Relaxed structures from a DFT study of interstitial Cl in amorphous In-Zn oxide (In:Zn = 1:1)

They can include metastable forms and reference structures, such as a clean host or a free molecule. Learned potentials proposed many of the starting structures, and made any amorphous part.

A periodic cell (ClIn36O90Zn36, charge -1), relaxed in r2SCAN:
163
Lattice="12.6765 0 0 0 12.6765 0 0 0 12.6765" pbc="T T T"
O 11.558 9.255 0.005
O 0.02 1.488 0.084
O 11.921 4.917 0.098
Zn 12.054 11.084 0.375
Zn 1.845 1.899 0.511
O 8.739 5.122 0.487
Zn 6.988 10.227 0.723
In 1.116 5.327 0.947
O 5.705 6.658 0.929
O 0.828 7.466 0.854
In 4.475 4.968 1.075
O 3.905 9.218 1.339
Cl 1.472 10.784 1.34
Zn 10.449 5.025 1.416
Zn 7.653 6.492 1.36
O 5.178 1.09 1.54
O 8.839 9.644 1.633
O 8.911 0.33 1.706
Zn 11.636 1.269 1.728
Zn 11.849 8.15 1.662
Zn 2.205 8.437 1.66
In 4.092 11.948 1.766
O 7.525 2.673 1.884
O 10.873 3.052 1.856
O 1.717 3.384 1.859
O 2.511 0.724 1.98
O 11.663 12.077 1.971
Zn 6.966 0.529 2.095
O 6.107 11.163 2.105
O 10.555 6.815 2.213
Zn 4.927 7.784 2.288
Zn 9.294 2.229 2.592
In 9.85 11.263 2.624
Zn 3.399 2.377 2.719
O 3.575 6.294 2.719
O 4.806 3.783 2.792
O 0.462 5.664 2.903
Zn 1.029 12.629 2.933
O 11.192 9.414 3.095
O 7.651 6.974 3.214
In 9.296 8.296 3.261
In 0.164 3.547 3.375
Zn 6.777 3.496 3.402
O 12.556 1.484 3.6
O 1.754 8.575 3.581
O 5.11 8.772 3.933
Zn 3.31 9.677 3.946
Zn 11.489 6.273 3.952
O 3.926 11.559 3.982
Zn 0.131 9.7 4.102
In 6.373 10.532 4.11
O 6.783 0.063 4.166
O 11.136 4.405 4.233
Zn 4.64 5.202 4.174
In 1.985 6.412 4.166
O 8.529 2.655 4.362
O 8.416 9.974 4.362
O 10.033 12.29 4.438
O 0.756 11.515 4.498
O 3.437 1.845 4.574
O 6.423 4.722 4.847
In 5.005 0.675 5.011
O 1.411 4.186 5.018
O 9.92 7.095 4.975
In 7.944 6.215 5.159
In 11.877 0.41 5.293
In 8.22 0.952 5.505
O 3.722 6.268 5.533
O 0.382 6.879 5.477
In 10.042 3.577 5.697
In 9.618 10.843 5.923
In 2.38 11.647 5.885
In 4.802 8.162 5.961
O 12.297 9.329 5.983
O 2.999 9.497 5.962
In 2.239 2.663 6.11
O 1.16 0.85 6.205
O 5.951 10.13 6.197
O 10.338 1.639 6.279
Zn 11.076 7.857 6.292
O 6.334 1.892 6.401
Zn 0.36 5.16 6.438
O 6.85 7.494 6.391
Zn 1.376 8.441 6.449
O 8.611 4.792 6.619
Zn 6.746 3.85 6.688
O 4.22 12.501 6.804
O 8.33 12.158 6.937
Zn 7.581 9.268 7.022
O 11.155 11.944 6.993
O 3.919 3.317 7.108
O 11.435 4.323 7.163
O 9.517 9.172 7.173
Zn 12.19 10.451 7.487
In 3.739 5.362 7.638
O 1.305 11.313 7.7
O 1.662 5.557 7.822
O 4.516 7.414 7.94
In 4.874 1.661 7.998
O 11.444 7.022 8.036
In 5.176 10.939 8.014
In 9.841 0.587 8.148
O 1.284 2.773 8.113
O 5.922 4.963 8.065
Zn 9.972 5.487 8.062
In 0.993 0.644 8.329
O 1.674 8.494 8.41
In 6.592 7.006 8.491
O 8.501 2.129 8.632
O 6.579 9.382 8.749
Zn 0.625 6.873 8.752
In 12.13 3.373 8.899
O 8.674 6.752 8.906
O 3.083 1.143 9.017
In 10.204 8.28 9.134
O 11.71 1.248 9.159
Zn 3.502 8.431 9.191
O 11.803 9.932 9.326
O 6.02 12.229 9.44
O 3.634 10.522 9.493
In 1.307 10.27 9.56
Zn 7.248 1.113 9.759
O 10.63 4.574 9.809
O 3.623 4.775 9.819
O 5.533 2.295 9.878
O 8.976 12.364 9.903
In 2.446 3.062 10.001
Zn 9.326 3.108 10.02
In 5.763 4.385 10.188
Zn 10.468 11.074 10.163
O 9.153 9.59 10.303
In 7.28 10.664 10.339
O 1.171 12.336 10.291
O 6.39 6.403 10.486
In 3.271 12.516 10.596
O 0.498 3.341 10.723
O 7.863 4.194 10.678
O 0.762 6.66 10.689
Zn 2.732 6.215 10.943
Zn 12.334 0.686 11.028
Zn 11.71 5.766 11.033
O 3.901 7.765 10.977
In 8.548 6.156 11.054
O 10.41 7.228 11.08
O 1.739 9.601 11.43
O 3.136 1.834 11.702
O 11.057 12.053 11.723
O 7.235 1.327 11.826
O 9.835 2.341 11.82
Zn 5.887 7.642 11.848
Zn 0.405 8.267 11.768
O 5.968 9.603 11.808
In 3.821 9.68 11.919
In 9.133 0.299 12.149
In 5.194 1.738 12.221
Zn 11.663 3.075 12.22
O 8.217 11.097 12.2
In 9.504 9.021 12.324
O 4.085 11.77 12.303
O 5.635 3.809 12.365
O 2.829 5.166 12.548
O 7.954 7.666 12.464
In 7.867 3.298 12.607

A periodic cell (ClIn36O90Zn36, charge -1), relaxed in HSE06:
163
Lattice="12.6765 0 0 0 12.6765 0 0 0 12.6765" pbc="T T T"
O 11.545 9.251 0
O 0.035 1.49 0.071
O 11.935 4.914 0.099
Zn 12.065 11.079 0.364
Zn 1.86 1.891 0.506
O 8.738 5.124 0.482
Zn 6.992 10.235 0.718
O 5.708 6.646 0.943
O 0.815 7.46 0.862
In 1.111 5.328 0.969
In 4.488 4.964 1.072
O 3.887 9.175 1.33
Cl 1.489 10.794 1.348
Zn 10.45 5.028 1.404
Zn 7.659 6.498 1.363
O 5.236 1.057 1.465
O 8.865 9.659 1.633
O 8.929 0.328 1.691
Zn 11.665 1.27 1.72
Zn 11.831 8.151 1.656
Zn 2.175 8.446 1.681
In 4.118 11.979 1.753
O 7.541 2.689 1.872
O 10.887 3.05 1.882
O 1.689 3.376 1.867
O 2.543 0.741 1.985
O 11.68 12.076 1.956
Zn 6.99 0.511 2.085
O 6.103 11.139 2.116
O 10.555 6.813 2.227
Zn 4.899 7.772 2.297
Zn 9.293 2.231 2.595
In 9.882 11.27 2.603
O 3.576 6.274 2.742
Zn 3.327 2.432 2.767
O 4.798 3.777 2.777
O 0.47 5.653 2.918
Zn 1.067 12.636 2.953
O 11.195 9.416 3.101
O 7.68 6.984 3.218
In 9.303 8.313 3.27
In 0.14 3.544 3.386
Zn 6.767 3.491 3.392
O 12.57 1.478 3.607
O 1.758 8.576 3.597
O 5.106 8.77 3.947
Zn 11.48 6.268 3.963
Zn 3.316 9.691 3.953
O 3.931 11.571 3.961
Zn 0.13 9.708 4.115
In 6.371 10.524 4.112
O 6.764 0.064 4.173
Zn 4.642 5.208 4.176
In 1.983 6.419 4.17
O 11.135 4.402 4.258
O 8.52 2.651 4.37
O 8.393 9.956 4.388
O 10.057 12.261 4.421
O 0.78 11.517 4.51
O 3.446 1.856 4.598
O 6.431 4.739 4.829
In 4.98 0.646 5.008
O 1.396 4.155 5.022
O 9.916 7.112 4.98
In 7.947 6.23 5.155
In 11.875 0.404 5.286
In 8.178 0.976 5.512
O 3.711 6.273 5.541
O 0.395 6.873 5.48
In 10.041 3.572 5.71
In 9.59 10.867 5.915
In 2.367 11.634 5.919
In 4.797 8.162 5.966
O 12.312 9.326 5.995
O 3.002 9.509 5.965
In 2.227 2.653 6.117
O 1.157 0.842 6.217
O 5.939 10.133 6.201
O 10.338 1.635 6.255
Zn 11.064 7.881 6.301
O 6.305 1.901 6.397
Zn 0.365 5.154 6.437
O 6.84 7.485 6.394
Zn 1.381 8.443 6.455
O 8.616 4.8 6.598
Zn 6.737 3.872 6.67
O 4.211 12.498 6.805
O 8.33 12.191 6.92
Zn 7.575 9.254 7.016
O 11.139 11.947 6.976
O 3.892 3.329 7.113
O 11.438 4.312 7.171
O 9.517 9.205 7.175
Zn 12.162 10.457 7.489
In 3.724 5.367 7.647
O 1.282 11.317 7.712
O 1.658 5.559 7.834
O 4.512 7.412 7.936
In 4.851 1.686 7.982
O 11.427 7.034 8.042
In 5.188 10.946 8.015
In 9.852 0.6 8.131
O 1.295 2.758 8.118
O 5.907 4.966 8.065
Zn 9.979 5.486 8.071
In 0.998 0.643 8.334
O 1.675 8.499 8.416
In 6.581 7.001 8.489
O 8.527 2.133 8.629
O 6.575 9.371 8.746
Zn 0.619 6.884 8.755
In 12.147 3.368 8.894
O 8.661 6.755 8.905
O 3.095 1.132 9.027
O 11.722 1.251 9.141
In 10.184 8.28 9.136
Zn 3.511 8.448 9.191
O 11.799 9.925 9.328
O 6.058 12.195 9.44
O 3.634 10.535 9.467
In 1.299 10.267 9.554
Zn 7.265 1.097 9.733
O 5.55 2.295 9.845
O 10.654 4.558 9.804
O 3.624 4.753 9.829
O 9.008 12.375 9.884
In 2.455 3.044 9.997
Zn 9.329 3.112 10.034
In 5.772 4.38 10.176
Zn 10.462 11.069 10.165
O 9.147 9.585 10.312
In 7.266 10.634 10.346
O 1.175 12.333 10.283
O 6.382 6.401 10.478
In 3.259 12.5 10.601
O 0.517 3.321 10.707
O 7.867 4.21 10.682
O 0.754 6.659 10.69
Zn 12.332 0.68 11.019
Zn 11.7 5.771 11.038
Zn 2.729 6.197 10.958
O 3.886 7.765 10.976
In 8.527 6.168 11.052
O 10.385 7.22 11.072
O 1.736 9.613 11.419
O 3.162 1.825 11.694
O 11.055 12.055 11.723
O 7.255 1.352 11.798
O 9.844 2.34 11.829
Zn 0.419 8.267 11.776
O 5.956 9.595 11.812
Zn 5.873 7.631 11.853
In 3.808 9.66 11.938
In 9.132 0.301 12.126
In 5.22 1.757 12.19
Zn 11.681 3.077 12.212
O 8.204 11.109 12.181
O 5.638 3.816 12.348
In 9.5 9.018 12.322
O 4.042 11.735 12.302
O 7.954 7.672 12.464
In 7.879 3.304 12.601
O 2.826 5.184 12.588

A periodic cell (In36O90Zn36), relaxed in r2SCAN:
162
Lattice="12.6765 0 0 0 12.6765 0 0 0 12.6765" pbc="T T T"
O 12.655 1.532 0.048
Zn 12.584 10.932 0.024
O 11.904 4.982 0.126
O 11.608 9.184 0.113
Zn 1.806 1.827 0.535
O 8.7 5.013 0.631
Zn 7.083 10.306 0.836
In 1.13 5.293 0.933
O 0.971 7.465 0.896
O 5.72 6.669 1.004
In 4.455 4.992 1.126
Zn 7.7 6.453 1.4
O 3.529 9.798 1.429
Zn 10.458 5.026 1.502
O 9.707 0.388 1.617
Zn 11.657 1.018 1.635
O 4.963 1.195 1.692
Zn 11.954 8.056 1.739
O 8.929 9.694 1.703
Zn 2.509 8.184 1.766
O 12.303 11.732 1.756
In 4.06 11.88 1.802
O 2.398 0.485 1.883
O 7.566 2.388 1.939
O 10.977 3.087 1.853
O 1.797 3.306 1.884
O 6.187 11.326 2.164
Zn 6.764 0.609 2.284
O 10.51 6.828 2.267
In 10.367 11.148 2.419
Zn 9.434 2.186 2.622
O 3.481 6.505 2.57
Zn 3.445 2.298 2.655
Zn 5.349 7.471 2.697
O 4.864 3.872 2.869
O 0.45 5.602 2.868
Zn 1.036 12.473 2.955
O 7.481 7.035 3.248
O 11.253 9.298 3.182
In 0.11 3.463 3.31
In 9.251 8.334 3.329
Zn 6.847 3.431 3.424
O 12.48 1.368 3.521
O 1.748 8.561 3.578
Zn 3.27 9.693 3.923
Zn 11.491 6.262 3.99
O 5.083 8.819 3.966
In 1.973 6.367 4.141
O 4.003 11.548 4.085
O 11.138 4.39 4.25
Zn 0.175 9.612 4.208
In 6.334 10.593 4.197
O 6.764 0.122 4.275
O 10.288 12.007 4.319
O 8.564 2.647 4.352
O 3.439 1.891 4.539
Zn 4.637 4.929 4.457
O 8.244 9.789 4.614
O 0.841 11.427 4.551
O 6.506 4.652 4.915
O 1.369 4.173 4.975
O 9.858 7.081 5
In 4.937 0.674 5.087
In 7.907 6.234 5.223
In 11.889 0.365 5.293
O 0.332 6.854 5.409
O 3.742 6.239 5.498
In 8.126 1.064 5.643
In 10.053 3.576 5.721
In 9.615 10.839 5.895
In 4.753 8.193 6.014
O 2.949 9.435 5.992
In 2.394 11.586 5.978
In 2.201 2.677 6.085
O 12.313 9.276 6.081
O 1.152 0.853 6.201
O 10.285 1.596 6.239
Zn 10.996 7.879 6.328
O 5.862 10.143 6.284
Zn 0.334 5.155 6.412
O 6.778 7.483 6.449
O 6.296 1.947 6.462
Zn 1.357 8.355 6.538
O 8.63 4.796 6.673
Zn 6.797 3.892 6.816
O 8.336 12.158 6.92
O 4.194 12.527 6.904
O 3.909 3.394 7.011
Zn 7.558 9.271 6.981
O 11.151 11.945 7.017
O 11.428 4.332 7.176
O 9.505 9.194 7.22
Zn 12.185 10.459 7.532
In 3.709 5.391 7.685
O 1.651 5.746 7.725
O 1.296 11.346 7.773
In 4.824 1.778 8.025
O 4.455 7.438 8.001
O 1.264 2.855 8.107
Zn 9.94 5.506 8.095
O 11.397 7.026 8.067
In 5.183 10.958 8.114
In 9.841 0.575 8.165
O 5.894 4.986 8.151
In 0.977 0.706 8.325
O 1.638 8.561 8.538
O 8.466 2.112 8.641
In 6.536 7.058 8.575
Zn 0.57 6.918 8.792
O 6.569 9.38 8.817
In 12.096 3.413 8.926
O 3.047 1.253 9.024
O 8.611 6.767 8.958
O 11.693 1.294 9.156
In 10.155 8.292 9.166
Zn 3.466 8.453 9.267
O 11.79 9.921 9.368
O 6.042 12.197 9.539
In 1.256 10.331 9.665
O 3.574 10.55 9.664
Zn 7.23 1.104 9.82
O 10.567 4.596 9.819
O 3.584 4.827 9.837
O 5.531 2.306 9.91
O 9.012 12.38 9.943
Zn 9.27 3.131 10.024
In 2.381 3.132 10.081
Zn 10.459 11.056 10.205
In 5.72 4.397 10.282
O 1.158 12.426 10.298
O 9.139 9.58 10.397
In 7.274 10.648 10.443
O 6.293 6.448 10.584
In 3.242 12.624 10.593
O 0.45 3.488 10.743
O 7.819 4.212 10.748
O 0.762 6.711 10.722
Zn 12.266 0.729 11.014
Zn 11.706 5.76 11.042
Zn 2.724 6.258 11
In 8.512 6.161 11.082
O 10.381 7.207 11.102
O 3.72 7.935 11.134
O 3.096 1.893 11.726
O 1.464 9.993 11.746
O 11.162 11.97 11.744
O 9.797 2.359 11.813
O 7.208 1.278 11.905
Zn 0.472 8.257 11.853
Zn 5.883 7.707 11.965
O 5.937 9.643 11.986
In 3.782 9.88 11.984
In 9.231 0.295 12.153
In 5.148 1.654 12.29
O 8.246 11.143 12.264
O 4.221 12 12.272
Zn 11.568 3.115 12.369
In 9.581 8.965 12.39
O 5.618 3.755 12.456
O 2.845 5.117 12.536
O 7.982 7.651 12.534
In 7.833 3.228 12.658
